Relaxed structures from a DFT study of Au on C's site in SiC (P63mc)

They can include metastable forms and reference structures, such as a clean host or a free molecule. Learned potentials proposed many of the starting structures, and made any amorphous part.

A periodic cell (AuC47Si48, charge -1), relaxed in r2SCAN:
96
Lattice="0 0 10.0772 9.2335 5.3309 0 0 10.6619 0" pbc="T T T"
Si 4.618 2.671 0.01
Si -0.001 5.338 0.007
Si 3.072 5.344 0.006
Si 4.619 8 0.006
Si 6.157 10.659 0.006
Si 7.702 13.335 0.001
C 1.603 2.749 1.879
C 0.002 5.34 1.894
C 6.032 5.339 1.882
C 3.053 5.358 1.883
C 1.541 8.017 1.898
C 4.627 7.991 1.893
C 7.71 7.988 1.884
C 6.16 10.621 1.884
C 3.168 10.666 1.895
C 7.637 13.196 1.881
C 4.612 13.323 1.891
Au 9.129 15.895 1.853
Si 4.56 4.443 2.52
Si 1.547 4.49 2.515
Si 3.091 7.109 2.52
Si 6.162 7.087 2.525
Si 4.659 9.753 2.519
Si 7.703 9.783 2.516
Si 3.088 12.44 2.524
Si 6.126 12.382 2.521
Si 9.222 12.453 2.531
Si 0.101 1.979 2.6
Si 1.772 9.742 2.687
Si 7.341 14.882 2.654
C 4.589 4.434 4.412
C 1.54 4.461 4.41
C -0.001 7.122 4.427
C 3.093 7.098 4.413
C 6.166 7.094 4.42
C 4.642 9.76 4.414
C 7.7 9.785 4.407
C 3.077 12.432 4.422
C 6.14 12.414 4.414
C 0.013 1.831 4.455
C 1.623 9.737 4.523
C 7.611 15.052 4.51
Si 9.23 15.974 4.94
Si 0.003 5.34 5.04
Si 3.075 5.333 5.047
Si 4.628 7.989 5.042
Si 7.697 8.018 5.04
Si 6.163 10.653 5.047
Si 4.617 13.323 5.042
Si 1.553 2.69 5.053
Si 6.115 5.311 5.069
Si 1.567 7.973 5.069
Si 3.125 10.655 5.077
Si 7.663 13.299 5.075
C 1.552 2.691 6.916
C 4.621 2.668 6.932
C 0.002 5.334 6.929
C 3.074 5.336 6.934
C 6.119 5.333 6.926
C 9.231 5.335 6.875
C 1.555 7.978 6.93
C 4.619 7.998 6.93
C 7.69 8.025 6.902
C 3.113 10.665 6.933
C 6.159 10.661 6.935
C 7.683 13.302 6.937
Si 1.568 0.907 7.493
Si 0.004 3.557 7.549
Si 7.662 6.242 7.476
Si 0.002 8.863 7.499
Si 3.087 3.562 7.567
Si 6.158 3.558 7.563
Si 1.537 6.219 7.574
Si 4.607 6.228 7.573
Si 3.083 8.889 7.559
Si 6.156 8.887 7.564
Si 7.698 11.541 7.575
Si 4.63 11.558 7.576
C 1.591 0.928 9.347
C 7.624 6.273 9.318
C 0.007 3.56 9.449
C 0.004 8.852 9.359
C 3.089 3.571 9.454
C 6.161 3.561 9.46
C 1.535 6.231 9.464
C 4.605 6.228 9.458
C 3.082 8.896 9.457
C 6.156 8.89 9.455
C 7.694 11.544 9.458
C 4.628 11.559 9.464
Si 9.206 5.378 9.732
Si 1.551 2.67 10.062
Si 6.161 5.342 10.075
Si 1.532 8.024 10.072
Si 7.701 7.99 10.059
Si 3.075 10.676 10.074

A periodic cell (AuC47Si48, charge -1, atomic moments summing to 1.1 μB), relaxed in r2SCAN:
96
Lattice="0 0 10.0772 9.2335 5.3309 0 0 10.6619 0" pbc="T T T"
Si 4.617 2.666 0.009
Si 0.002 5.336 0.009
Si 3.079 5.335 0.007
Si 6.159 5.337 0.002
Si 4.622 7.996 0.009
Si 6.157 10.661 0.007
Si 7.701 13.326 0.002
C 4.602 2.657 1.889
C 1.588 2.755 1.881
C 0 5.341 1.893
C 3.068 5.334 1.883
C 6.033 5.342 1.876
Au 9.15 5.291 1.944
C 1.584 7.933 1.883
C 4.627 7.991 1.893
C 7.66 8.07 1.881
C 3.171 10.658 1.882
C 6.148 10.651 1.883
C 7.641 13.21 1.876
Si 3.069 1.773 2.514
Si 4.567 4.433 2.518
Si 1.55 4.49 2.514
Si 3.109 7.076 2.514
Si 6.164 7.098 2.519
Si 4.66 9.758 2.513
Si 7.68 9.818 2.515
Si 6.121 12.4 2.518
Si 9.229 12.45 2.519
Si 0.024 2.058 2.587
Si 1.781 9.656 2.588
Si 7.341 14.896 2.645
C 3.07 1.773 4.414
C 4.594 4.437 4.413
C 1.539 4.462 4.41
C 3.091 7.098 4.41
C 6.166 7.098 4.419
C 4.632 9.763 4.41
C 7.692 9.79 4.41
C 6.139 12.42 4.413
C 9.23 12.452 4.419
C 0.005 1.84 4.46
C 1.594 9.745 4.46
C 7.621 15.06 4.505
Si 4.613 2.663 5.037
Si -0.001 5.34 5.037
Si 3.076 5.333 5.045
Si 9.225 5.326 4.954
Si 1.557 7.981 5.05
Si 4.625 7.99 5.036
Si 6.155 10.658 5.045
Si 1.548 2.693 5.053
Si 6.121 5.317 5.068
Si 7.692 8.021 5.05
Si 3.105 10.656 5.052
Si 7.666 13.302 5.069
C 0.004 0.002 6.888
C 1.552 2.688 6.922
C 4.62 2.668 6.927
C 0.002 5.332 6.926
C 3.077 5.335 6.931
C 6.132 5.335 6.936
C 1.552 7.981 6.922
C 4.618 7.997 6.926
C 7.688 8.015 6.922
C 3.103 10.662 6.921
C 6.157 10.659 6.931
C 7.687 13.304 6.938
Si 1.568 0.905 7.505
Si 7.679 6.233 7.509
Si 0.004 8.864 7.511
Si 0.004 3.557 7.555
Si 3.089 3.562 7.566
Si 6.158 3.555 7.564
Si 1.539 6.216 7.567
Si 4.611 6.227 7.571
Si 3.082 8.887 7.555
Si 6.152 8.887 7.566
Si 7.697 11.539 7.571
Si 4.628 11.556 7.566
C 1.593 0.92 9.372
C 7.671 6.245 9.383
C 0.01 8.853 9.384
C 0.007 3.558 9.452
C 3.09 3.565 9.452
C 6.162 3.557 9.459
C 1.541 6.218 9.454
C 4.612 6.226 9.454
C 3.085 8.889 9.452
C 6.155 8.889 9.453
C 7.697 11.541 9.455
C 4.63 11.556 9.453
Si 0.027 0.017 9.819
Si 1.552 2.674 10.073
Si 1.544 7.998 10.073
Si 7.698 8 10.073
Si 3.089 10.668 10.073

A periodic cell (AuC47Si48, charge +1), relaxed in r2SCAN:
96
Lattice="0 0 10.0772 9.2335 5.3309 0 0 10.6619 0" pbc="T T T"
Si 4.622 2.67 0.002
Si 0.009 5.342 0.004
Si 3.083 5.346 0
Si 6.151 5.33 0.001
Si 4.629 8.001 0.003
Si 6.166 10.661 0
Si 7.691 13.323 0.003
C 1.592 2.74 1.872
C 4.608 2.66 1.884
Au 9.02 5.231 1.902
C -0.001 5.335 1.893
C 3.057 5.348 1.882
C 6.044 5.351 1.876
C 1.548 7.984 1.88
C 4.62 7.994 1.892
C 7.687 8.016 1.877
C 6.143 10.63 1.881
C 3.141 10.668 1.875
C 7.647 13.198 1.876
Si 3.09 1.786 2.519
Si 4.567 4.44 2.525
Si 1.548 4.495 2.518
Si 3.101 7.091 2.523
Si 6.15 7.099 2.532
Si 4.653 9.753 2.518
Si 7.686 9.805 2.522
Si 6.123 12.388 2.524
Si 9.219 12.437 2.53
Si 0.057 2.046 2.562
Si 1.767 9.688 2.572
Si 7.243 14.825 2.728
C 0.008 1.799 4.414
C 3.079 1.779 4.41
C 4.596 4.443 4.419
C 1.536 4.456 4.408
C 3.079 7.107 4.412
C 6.159 7.096 4.424
C 1.558 9.77 4.42
C 4.623 9.765 4.408
C 7.693 9.778 4.412
C 6.144 12.419 4.419
C 9.224 12.447 4.423
C 7.625 15.063 4.545
Si 1.559 2.686 5.038
Si 4.62 2.667 5.043
Si 3.071 5.337 5.048
Si 9.215 5.322 5.008
Si 1.54 7.983 5.043
Si 4.619 7.994 5.042
Si 7.685 8.007 5.039
Si 3.103 10.671 5.038
Si 6.155 10.653 5.048
Si 9.232 10.666 5.042
Si 6.113 5.327 5.092
Si 7.67 13.29 5.094
C 0.012 0.009 6.915
C 1.552 2.689 6.908
C 4.625 2.671 6.928
C 0.005 5.335 6.927
C 3.08 5.343 6.931
C 1.55 7.999 6.923
C 4.621 8 6.926
C 7.7 8.007 6.92
C 3.102 10.664 6.907
C 6.164 10.66 6.931
C 6.139 5.341 6.96
C 7.694 13.309 6.961
Si 1.587 0.918 7.492
Si 0.011 3.562 7.549
Si 7.683 6.236 7.521
Si 0.007 8.87 7.523
Si 3.094 3.569 7.556
Si 6.159 3.557 7.573
Si 1.542 6.221 7.56
Si 4.609 6.234 7.575
Si 3.09 8.892 7.55
Si 6.157 8.889 7.559
Si 7.702 11.537 7.575
Si 4.635 11.557 7.556
C 1.627 0.943 9.369
C 0.017 3.564 9.447
C 3.099 3.578 9.445
C 7.697 6.241 9.429
C 0.018 8.887 9.434
C 3.093 8.896 9.448
C 6.166 8.887 9.45
C 4.643 11.559 9.447
C 6.165 3.56 9.464
C 1.545 6.231 9.451
C 4.62 6.233 9.459
C 7.706 11.546 9.459
Si 0.085 0.059 9.742
Si 1.568 2.701 10.057
Si 1.56 8.003 10.065
Si 7.708 8.017 10.063
Si 3.116 10.671 10.057

A periodic cell (AuC47Si48, charge +1, atomic moments summing to 1.1 μB), relaxed in r2SCAN:
96
Lattice="0 0 10.0772 9.2335 5.3309 0 0 10.6619 0" pbc="T T T"
Si 0.003 5.334 0.005
Si 4.624 7.992 0.004
Si 4.618 13.325 0.004
Au 9.124 5.345 1.817
C 1.587 2.738 1.889
C 4.611 2.663 1.892
C 0 5.34 1.894
C 6.082 5.336 1.885
C 3.067 5.354 1.88
C 1.542 7.988 1.883
C 4.625 7.992 1.893
C 7.691 8.012 1.891
C 6.147 10.636 1.88
C 3.128 10.669 1.883
C 7.651 13.238 1.884
Si 3.082 1.787 2.532
Si 4.566 4.44 2.524
Si 1.553 4.498 2.522
Si 3.1 7.097 2.521
Si 6.157 7.102 2.538
Si 4.651 9.757 2.52
Si 7.688 9.803 2.525
Si 6.119 12.388 2.522
Si 9.223 12.439 2.533
Si 1.754 9.686 2.607
Si 0.053 2.071 2.663
Si 7.373 14.898 2.664
C 3.072 1.779 4.422
C 4.599 4.441 4.414
C 1.54 4.462 4.414
C 3.085 7.108 4.409
C 6.162 7.103 4.428
C 1.568 9.763 4.445
C 4.623 9.767 4.41
C 7.692 9.786 4.414
C 6.14 12.426 4.413
C 9.228 12.446 4.422
C 0.007 1.839 4.491
C 7.639 15.07 4.491
Si 4.614 2.666 5.047
Si -0.001 5.337 5.046
Si 3.076 5.338 5.048
Si 9.224 5.337 5.001
Si 1.549 7.978 5.046
Si 4.62 7.996 5.045
Si 6.153 10.659 5.048
Si 1.562 2.701 5.071
Si 6.12 5.33 5.071
Si 7.68 8.026 5.067
Si 3.104 10.668 5.052
Si 7.672 13.293 5.069
C 1.554 2.691 6.931
C 4.62 2.666 6.932
C 0.002 5.33 6.931
C 3.079 5.334 6.933
C 6.135 5.33 6.935
C 1.555 7.982 6.912
C 4.619 7.996 6.93
C 7.689 8.014 6.931
C 0.003 10.66 6.911
C 3.101 10.658 6.917
C 6.157 10.656 6.933
C 7.68 13.302 6.929
Si 7.667 6.236 7.505
Si 0.002 8.839 7.49
Si 1.581 11.573 7.495
Si 0.005 3.558 7.56
Si 3.092 3.563 7.57
Si 1.542 6.214 7.562
Si 4.61 6.226 7.569
Si 3.083 8.883 7.552
Si 6.151 8.886 7.57
Si 7.695 11.535 7.569
Si 4.629 11.554 7.563
Si 6.156 14.212 7.562
C 7.668 6.236 9.39
C 0.006 8.817 9.361
C 3.086 8.884 9.45
C 1.598 11.579 9.37
C 0.008 3.555 9.456
C 3.089 3.56 9.46
C 1.543 6.216 9.455
C 4.617 6.221 9.457
C 6.161 8.88 9.46
C 7.696 11.538 9.457
C 4.629 11.551 9.455
C 6.161 14.213 9.457
Si 0.03 10.64 9.657
Si 1.547 2.675 10.068
Si 3.08 5.335 10.076
Si 6.152 5.324 10.068
Si 1.548 7.993 10.057
Si 7.707 7.998 10.067
Si 3.092 10.659 10.06
Si 6.158 10.653 10.076
Si 7.691 13.316 10.067

A periodic cell (AuC47Si48, charge +3), relaxed in r2SCAN:
96
Lattice="0 0 10.0772 9.2335 5.3309 0 0 10.6619 0" pbc="T T T"
Si 1.538 2.696 0
Si 4.61 2.664 0.011
Si 0 5.341 0.011
Si 3.077 5.335 0.005
Si 6.134 5.317 -0.001
Si 1.563 7.988 -0.001
Si 4.623 7.995 0.011
Si 3.1 10.648 0.001
Si 6.157 10.663 0.006
Si 7.67 13.318 0
Au 0.002 0 1.501
C 1.556 2.692 1.899
C 4.611 2.664 1.898
C 0 5.338 1.899
C 3.074 5.337 1.889
C 6.125 5.337 1.898
C 1.549 7.97 1.898
C 4.622 7.995 1.899
C 7.675 8.02 1.896
C 3.108 10.666 1.9
C 6.155 10.658 1.889
C 7.682 13.301 1.899
Si 3.086 1.783 2.547
Si 4.579 4.431 2.536
Si 1.547 4.484 2.534
Si 3.107 7.083 2.536
Si 6.145 7.114 2.545
Si 4.657 9.761 2.534
Si 7.687 9.812 2.535
Si 6.125 12.415 2.536
Si 9.232 12.429 2.545
Si 7.478 4.319 2.635
Si 9.232 7.362 2.636
Si 1.758 9.648 2.637
C 3.079 1.779 4.431
C 4.607 4.44 4.421
C 1.538 4.452 4.42
C -0.001 7.108 4.43
C 3.084 7.105 4.421
C 6.154 7.11 4.43
C 4.624 9.771 4.421
C 7.694 9.782 4.421
C 6.148 12.435 4.422
C 0 1.794 4.467
C 7.679 4.435 4.466
C 1.553 9.767 4.468
Si 0.001 0.001 5.046
Si 1.565 2.692 5.056
Si 4.619 2.668 5.056
Si 0 5.33 5.055
Si 3.077 5.333 5.053
Si 6.12 5.342 5.056
Si 1.548 7.963 5.056
Si 4.614 7.999 5.055
Si 7.669 8.023 5.056
Si 3.114 10.673 5.056
Si 6.157 10.663 5.054
Si 7.686 13.293 5.056
C 1.548 2.695 6.928
C 4.619 2.667 6.94
C 0 5.331 6.939
C 3.078 5.332 6.937
C 6.128 5.327 6.928
C 1.557 7.977 6.929
C 4.615 7.999 6.939
C 7.686 8.024 6.928
C 3.106 10.658 6.928
C 6.156 10.663 6.937
C 7.676 13.308 6.928
C 0 0.003 7.035
Si 1.644 0.951 7.502
Si 7.592 6.281 7.501
Si 0 8.769 7.501
Si 0.001 3.565 7.567
Si 3.095 3.57 7.573
Si 6.148 3.551 7.567
Si 1.544 6.201 7.573
Si 4.597 6.228 7.573
Si 3.087 8.882 7.567
Si 6.14 8.9 7.572
Si 7.691 11.531 7.573
Si 4.638 11.558 7.573
Si 0 0.003 9.158
C 1.579 0.914 9.425
C 7.658 6.243 9.422
C 0 8.844 9.423
C 0.001 3.56 9.461
C 3.081 3.56 9.464
C 6.153 3.554 9.46
C 1.54 6.221 9.464
C 4.616 6.223 9.464
C 3.082 8.886 9.461
C 6.155 8.889 9.463
C 4.62 11.552 9.465
C 7.695 11.551 9.464
Si 7.697 8.025 10.075

A periodic cell (AuC47Si48, charge -3), relaxed in r2SCAN:
96
Lattice="0 0 10.0772 9.2335 5.3309 0 0 10.6619 0" pbc="T T T"
Si 1.539 2.645 0.007
Si -0.001 5.324 0.012
Si 3.076 5.319 0.011
Si 1.532 7.988 0.002
Si 4.616 7.988 0.011
Si 7.692 7.981 0.003
Si 3.069 10.66 0.006
Si 6.153 10.656 0.011
Si 4.612 13.316 0.013
C 1.584 2.76 1.881
C 0 5.345 1.893
C 3.08 5.314 1.882
C 6.03 5.324 1.874
C 1.619 7.869 1.879
C 4.635 7.979 1.891
C 7.626 8.117 1.88
C 3.196 10.64 1.881
C 6.154 10.663 1.882
C 7.635 13.22 1.874
C 4.596 13.307 1.892
Au 0.008 10.657 2.01
Si 4.566 4.416 2.513
Si 1.552 4.48 2.51
Si 0.003 7.129 2.512
Si 3.124 7.052 2.51
Si 6.179 7.09 2.512
Si 4.668 9.753 2.51
Si 7.677 9.831 2.512
Si 3.045 12.412 2.513
Si 6.119 12.401 2.511
Si 7.414 4.28 2.591
Si 9.213 7.426 2.609
Si 1.813 9.591 2.604
C 4.593 4.425 4.409
C 1.547 4.467 4.41
C 0.002 7.12 4.417
C 3.106 7.079 4.41
C 6.173 7.093 4.418
C 4.65 9.756 4.409
C 7.691 9.8 4.412
C 3.061 12.421 4.418
C 6.135 12.416 4.407
C 9.23 7.221 4.495
C 1.642 9.702 4.491
C 7.603 15.044 4.477
Si 0.007 10.658 4.808
Si 0.003 5.338 5.032
Si 3.082 5.324 5.042
Si 4.631 7.983 5.032
Si 6.159 10.657 5.042
Si 4.608 13.314 5.03
Si 1.536 2.699 5.061
Si 6.128 5.303 5.057
Si 1.58 7.969 5.064
Si 7.698 8.034 5.065
Si 3.113 10.63 5.06
Si 7.663 13.306 5.056
C 0.001 10.653 6.837
C 1.553 2.68 6.929
C 0 5.323 6.925
C 3.079 5.321 6.933
C 6.129 5.326 6.925
C 1.552 7.959 6.929
C 4.617 7.989 6.925
C 7.676 8.014 6.93
C 3.104 10.655 6.928
C 6.154 10.655 6.933
C 4.618 13.32 6.924
C 7.684 13.294 6.924
Si 7.688 6.218 7.496
Si 0.003 8.866 7.496
Si 1.548 11.547 7.503
Si 0.001 3.543 7.553
Si 3.085 3.545 7.573
Si 1.537 6.204 7.57
Si 4.613 6.218 7.569
Si 3.076 8.878 7.552
Si 6.148 8.879 7.571
Si 4.619 11.548 7.572
Si 7.699 11.536 7.569
Si 6.159 14.209 7.552
C 7.656 6.236 9.356
C 0.003 8.828 9.354
C 1.575 11.562 9.365
C 0 3.547 9.453
C 3.085 3.549 9.455
C 1.54 6.201 9.453
C 4.607 6.215 9.452
C 3.079 8.876 9.451
C 6.148 8.883 9.454
C 4.624 11.547 9.454
C 7.693 11.532 9.452
C 6.155 14.208 9.451
Si 9.227 15.977 9.88
Si 6.162 5.33 10.076
Si 7.704 13.322 10.076

A periodic cell (AuC47Si48, charge -2, atomic moments summing to 0.5 μB), relaxed in r2SCAN:
96
Lattice="0 0 10.0772 9.2335 5.3309 0 0 10.6619 0" pbc="T T T"
Si 4.615 2.667 0.013
Si 3.073 5.335 0.009
Si 6.161 5.342 0
Si 1.532 8.011 0.002
Si 4.617 7.999 0.01
Si 3.072 10.673 0.003
Si 6.155 10.663 0.009
Si 9.232 10.667 0.011
Si 7.704 13.335 0.002
C 4.604 2.657 1.892
C 1.589 2.755 1.881
C 0.001 5.345 1.894
C 3.066 5.335 1.883
C 6.026 5.338 1.88
C 1.586 7.94 1.892
C 4.629 7.989 1.894
C 7.666 8.061 1.884
C 6.159 10.647 1.884
C 3.188 10.658 1.889
C 7.638 13.214 1.88
Au 9.192 15.936 1.929
Si 4.562 4.433 2.518
Si 1.548 4.487 2.513
Si 3.107 7.08 2.516
Si 6.167 7.095 2.519
Si 4.666 9.758 2.515
Si 7.689 9.812 2.514
Si 3.066 12.429 2.519
Si 6.123 12.396 2.517
Si 9.231 12.46 2.523
Si 0.033 2.036 2.599
Si 7.373 4.259 2.623
Si 1.802 9.666 2.651
C 4.59 4.432 4.411
C 1.542 4.466 4.41
C 0.001 7.125 4.424
C 3.099 7.091 4.413
C 6.169 7.097 4.42
C 4.646 9.761 4.412
C 7.696 9.795 4.41
C 3.069 12.429 4.421
C 6.137 12.418 4.412
C 0.004 1.858 4.47
C 7.606 4.391 4.494
C 1.635 9.722 4.513
Si 0.003 10.649 4.882
Si 0.002 5.343 5.037
Si 3.077 5.331 5.046
Si 4.629 7.989 5.038
Si 6.161 10.658 5.046
Si 4.612 13.322 5.037
Si 1.543 2.696 5.055
Si 6.12 5.311 5.064
Si 1.575 7.973 5.069
Si 7.697 8.027 5.051
Si 3.12 10.646 5.071
Si 7.662 13.306 5.066
C 1.551 2.69 6.921
C 4.619 2.667 6.929
C 0.001 5.333 6.928
C 3.076 5.332 6.935
C 6.123 5.334 6.926
C 9.232 5.333 6.855
C 1.553 7.972 6.932
C 4.617 7.998 6.929
C 7.683 8.024 6.915
C 3.109 10.664 6.933
C 6.157 10.663 6.935
C 7.683 13.303 6.931
Si 1.558 0.901 7.497
Si 7.674 6.235 7.485
Si 0.002 8.869 7.498
Si 0.002 3.555 7.552
Si 3.085 3.557 7.57
Si 6.158 3.557 7.559
Si 1.537 6.215 7.574
Si 4.609 6.227 7.572
Si 3.079 8.888 7.558
Si 6.152 8.887 7.567
Si 7.698 11.543 7.573
Si 4.625 11.558 7.576
C 7.638 6.262 9.335
C 1.582 0.92 9.355
C 0.003 8.846 9.357
C 0.003 3.559 9.451
C 3.086 3.564 9.455
C 6.158 3.559 9.457
C 1.537 6.221 9.461
C 4.605 6.227 9.456
C 3.08 8.891 9.456
C 6.151 8.892 9.455
C 7.694 11.544 9.456
C 4.626 11.558 9.46
Si 9.212 5.355 9.801
Si 1.544 2.662 10.073
Si 7.694 7.993 10.069

A periodic cell (AuC47Si48, atomic moments summing to 0.5 μB), relaxed in r2SCAN:
96
Lattice="0 0 10.0772 9.2335 5.3309 0 0 10.6619 0" pbc="T T T"
Si 0.005 5.335 0.006
Si 3.08 5.34 0.003
Si 4.626 7.994 0.005
Si 6.16 10.653 0.003
Si 4.621 13.327 0.006
Si 7.699 13.318 -0.001
C 1.607 2.762 1.881
C 0.002 5.337 1.894
C 6.043 5.345 1.876
Au 9.054 5.308 1.892
C 3.062 5.361 1.883
C 1.543 8.002 1.883
C 4.624 7.993 1.892
C 7.702 8.006 1.886
C 6.142 10.624 1.882
C 3.143 10.669 1.879
C 7.637 13.185 1.875
C 4.61 13.322 1.888
Si 3.085 1.788 2.52
Si 4.568 4.442 2.522
Si 1.553 4.5 2.518
Si 3.097 7.104 2.517
Si 6.161 7.094 2.53
Si 4.648 9.753 2.516
Si 7.692 9.796 2.52
Si 6.121 12.381 2.521
Si 9.219 12.444 2.524
Si 0.093 2.047 2.622
Si 1.736 9.727 2.587
Si 7.303 14.843 2.672
C 3.075 1.779 4.415
C 4.593 4.442 4.415
C 1.54 4.464 4.411
C 3.084 7.109 4.409
C 6.165 7.098 4.424
C 1.571 9.766 4.439
C 4.625 9.764 4.409
C 7.693 9.784 4.412
C 6.139 12.418 4.414
C 9.226 12.449 4.419
C 0.014 1.838 4.472
C 7.624 15.059 4.515
Si 4.617 2.666 5.041
Si 0 5.339 5.041
Si 3.074 5.34 5.046
Si 9.216 5.332 4.985
Si 1.548 7.986 5.041
Si 4.623 7.993 5.04
Si 3.102 10.666 5.047
Si 6.154 10.654 5.046
Si 1.56 2.699 5.062
Si 6.118 5.32 5.076
Si 7.69 8.019 5.055
Si 7.665 13.294 5.077
C 1.557 2.69 6.926
C 0.003 5.331 6.928
C 3.079 5.338 6.931
C 6.135 5.333 6.942
C 1.554 7.987 6.912
C 4.621 7.997 6.927
C 7.693 8.012 6.926
C 0.004 10.662 6.902
C 3.102 10.661 6.914
C 6.159 10.655 6.932
C 4.622 13.329 6.93
C 7.685 13.3 6.94
Si 1.576 0.909 7.499
Si 7.677 6.233 7.511
Si 0.004 8.853 7.502
Si 0.008 3.558 7.557
Si 3.093 3.565 7.567
Si 1.541 6.219 7.562
Si 4.611 6.228 7.572
Si 3.085 8.886 7.551
Si 6.156 8.884 7.567
Si 7.698 11.534 7.572
Si 4.63 11.554 7.562
Si 6.159 14.214 7.566
C 7.678 6.239 9.393
C 0.013 8.839 9.375
C 3.089 8.888 9.449
C 1.602 11.583 9.368
C 0.014 3.557 9.453
C 3.095 3.567 9.454
C 1.543 6.222 9.454
C 4.616 6.225 9.455
C 6.164 8.88 9.457
C 7.698 11.536 9.456
C 4.635 11.553 9.452
C 6.165 14.215 9.46
Si 0.042 10.661 9.749
Si 1.558 2.679 10.067
Si 6.157 5.329 10.075
Si 1.546 8.002 10.063
Si 7.711 7.996 10.068
Si 3.096 10.667 10.061

A periodic cell (AuC47Si48, atomic moments summing to 1.6 μB), relaxed in r2SCAN:
96
Lattice="0 0 10.0772 9.2335 5.3309 0 0 10.6619 0" pbc="T T T"
Si 4.613 2.664 0.006
Si -0.001 5.333 0.006
Si 3.077 5.331 0.001
Si 4.618 7.995 0.005
Si 6.155 10.662 0.001
Au 0.002 0.002 1.881
C 1.577 2.739 1.886
C 4.605 2.659 1.892
C -0.001 5.342 1.892
C 3.076 5.33 1.88
C 6.068 5.333 1.884
C 1.585 7.916 1.885
C 4.626 7.99 1.892
C 7.646 8.076 1.885
C 3.162 10.659 1.886
C 6.154 10.662 1.88
C 7.652 13.253 1.885
Si 3.069 1.773 2.528
Si 4.566 4.43 2.52
Si 1.552 4.49 2.518
Si 3.113 7.068 2.519
Si 6.157 7.106 2.528
Si 4.666 9.762 2.518
Si 7.677 9.825 2.519
Si 6.12 12.403 2.519
Si 9.232 12.443 2.528
Si 7.415 4.283 2.624
Si 9.226 7.43 2.627
Si 1.816 9.608 2.627
C 3.068 1.772 4.423
C 4.599 4.435 4.413
C 1.541 4.461 4.413
C -0.001 7.118 4.422
C 3.092 7.097 4.413
C 6.163 7.103 4.422
C 4.634 9.766 4.413
C 7.692 9.792 4.413
C 6.141 12.428 4.412
C 7.639 4.411 4.473
C 9.232 7.172 4.477
C 1.593 9.74 4.477
Si 0 0 4.979
Si 4.611 2.662 5.042
Si 0 5.338 5.042
Si 3.078 5.331 5.048
Si 4.623 7.993 5.042
Si 6.156 10.662 5.048
Si 1.55 2.695 5.059
Si 6.124 5.327 5.059
Si 1.559 7.971 5.06
Si 7.683 8.027 5.06
Si 3.109 10.657 5.059
Si 7.675 13.303 5.058
C -0.001 0 6.896
C 1.548 2.687 6.926
C 4.617 2.666 6.929
C 0 5.331 6.929
C 3.078 5.33 6.933
C 6.132 5.33 6.925
C 1.552 7.976 6.926
C 4.616 7.997 6.929
C 7.684 8.018 6.926
C 3.101 10.66 6.926
C 6.155 10.662 6.933
C 7.681 13.308 6.925
Si 1.568 0.905 7.502
Si 7.667 6.236 7.5
Si 0.001 8.852 7.5
Si 0 3.557 7.558
Si 3.086 3.558 7.567
Si 6.154 3.553 7.558
Si 1.54 6.21 7.567
Si 4.609 6.224 7.566
Si 3.081 8.884 7.558
Si 6.148 8.89 7.567
Si 7.695 11.541 7.566
Si 4.625 11.555 7.567
C 1.584 0.914 9.376
C 7.651 6.246 9.373
C 0.001 8.833 9.373
C 0 3.556 9.455
C 3.084 3.558 9.455
C 6.155 3.554 9.454
C 1.54 6.213 9.455
C 4.611 6.223 9.455
C 3.079 8.885 9.454
C 6.15 8.889 9.455
C 7.694 11.544 9.455
C 4.623 11.553 9.455
Si 9.232 5.33 9.726
Si 1.54 2.671 10.072
Si 6.149 5.33 10.07
Si 1.543 7.991 10.071
Si 7.692 8.003 10.07
Si 3.084 10.66 10.072
Si 7.69 13.323 10.07

A periodic cell (AuC47Si48, charge +2, atomic moments summing to 0.5 μB), relaxed in r2SCAN:
96
Lattice="0 0 10.0772 9.2335 5.3309 0 0 10.6619 0" pbc="T T T"
Si 4.617 2.667 0.001
Si 0.007 5.341 0.003
Si 4.628 8 0.002
Au 9.099 5.263 1.824
C 1.581 2.72 1.876
C 4.611 2.663 1.889
C 3.06 5.346 1.877
C 6.074 5.342 1.884
C 1.545 7.97 1.881
C 4.62 7.993 1.891
C 7.673 8.018 1.878
C 6.15 10.638 1.877
C 3.134 10.672 1.877
C 9.232 10.668 1.891
C 7.658 13.243 1.885
Si 3.087 1.784 2.532
Si 4.557 4.436 2.528
Si 1.546 4.493 2.523
Si 3.105 7.086 2.528
Si 6.146 7.105 2.539
Si 4.657 9.755 2.523
Si 7.687 9.81 2.527
Si 6.116 12.388 2.528
Si 9.224 12.432 2.539
Si 0.028 2.085 2.605
Si 1.806 9.646 2.609
Si 7.286 14.862 2.713
C 0.004 1.801 4.436
C 3.079 1.779 4.417
C 4.601 4.442 4.417
C 1.538 4.455 4.41
C 3.081 7.107 4.414
C 6.157 7.102 4.426
C 1.559 9.767 4.439
C 4.625 9.768 4.41
C 7.694 9.779 4.413
C 6.146 12.427 4.417
C 9.228 12.445 4.426
C 7.642 4.413 4.514
Si 1.563 2.69 5.046
Si 4.619 2.668 5.047
Si -0.001 5.333 5.046
Si 3.073 5.337 5.05
Si 9.225 5.328 5.018
Si 4.617 7.997 5.046
Si 7.677 8.013 5.05
Si 3.109 10.672 5.047
Si 6.156 10.657 5.05
Si 6.112 5.338 5.082
Si 1.543 7.975 5.051
Si 7.678 13.287 5.084
C 0.009 0.007 6.93
C 1.55 2.692 6.915
C 4.622 2.67 6.93
C 0.004 5.335 6.929
C 3.08 5.339 6.932
C 1.551 7.994 6.928
C 4.621 8 6.929
C 7.697 8.011 6.926
C 3.105 10.66 6.915
C 6.162 10.662 6.932
C 6.138 5.335 6.95
C 7.688 13.312 6.951
Si 1.593 0.922 7.487
Si 7.669 6.241 7.509
Si 0.005 8.854 7.511
Si 0.008 3.564 7.554
Si 3.093 3.568 7.56
Si 6.154 3.554 7.569
Si 1.542 6.216 7.562
Si 4.607 6.232 7.572
Si 3.09 8.888 7.555
Si 6.153 8.892 7.561
Si 7.7 11.537 7.573
Si 4.635 11.558 7.56
C 1.62 0.938 9.378
C 7.679 6.242 9.425
C 0.011 8.866 9.428
C 0.011 3.564 9.451
C 3.093 3.571 9.45
C 6.159 3.557 9.461
C 1.544 6.227 9.453
C 4.621 6.229 9.46
C 3.09 8.892 9.451
C 6.162 8.888 9.452
C 4.636 11.558 9.451
C 7.703 11.55 9.46
Si 0.056 0.038 9.608
Si 1.556 2.698 10.058
Si 3.081 5.342 10.071
Si 6.145 5.324 10.072
Si 1.563 7.996 10.063
Si 7.704 8.021 10.062
Si 3.111 10.663 10.059
Si 6.164 10.661 10.071
Si 7.682 13.323 10.073
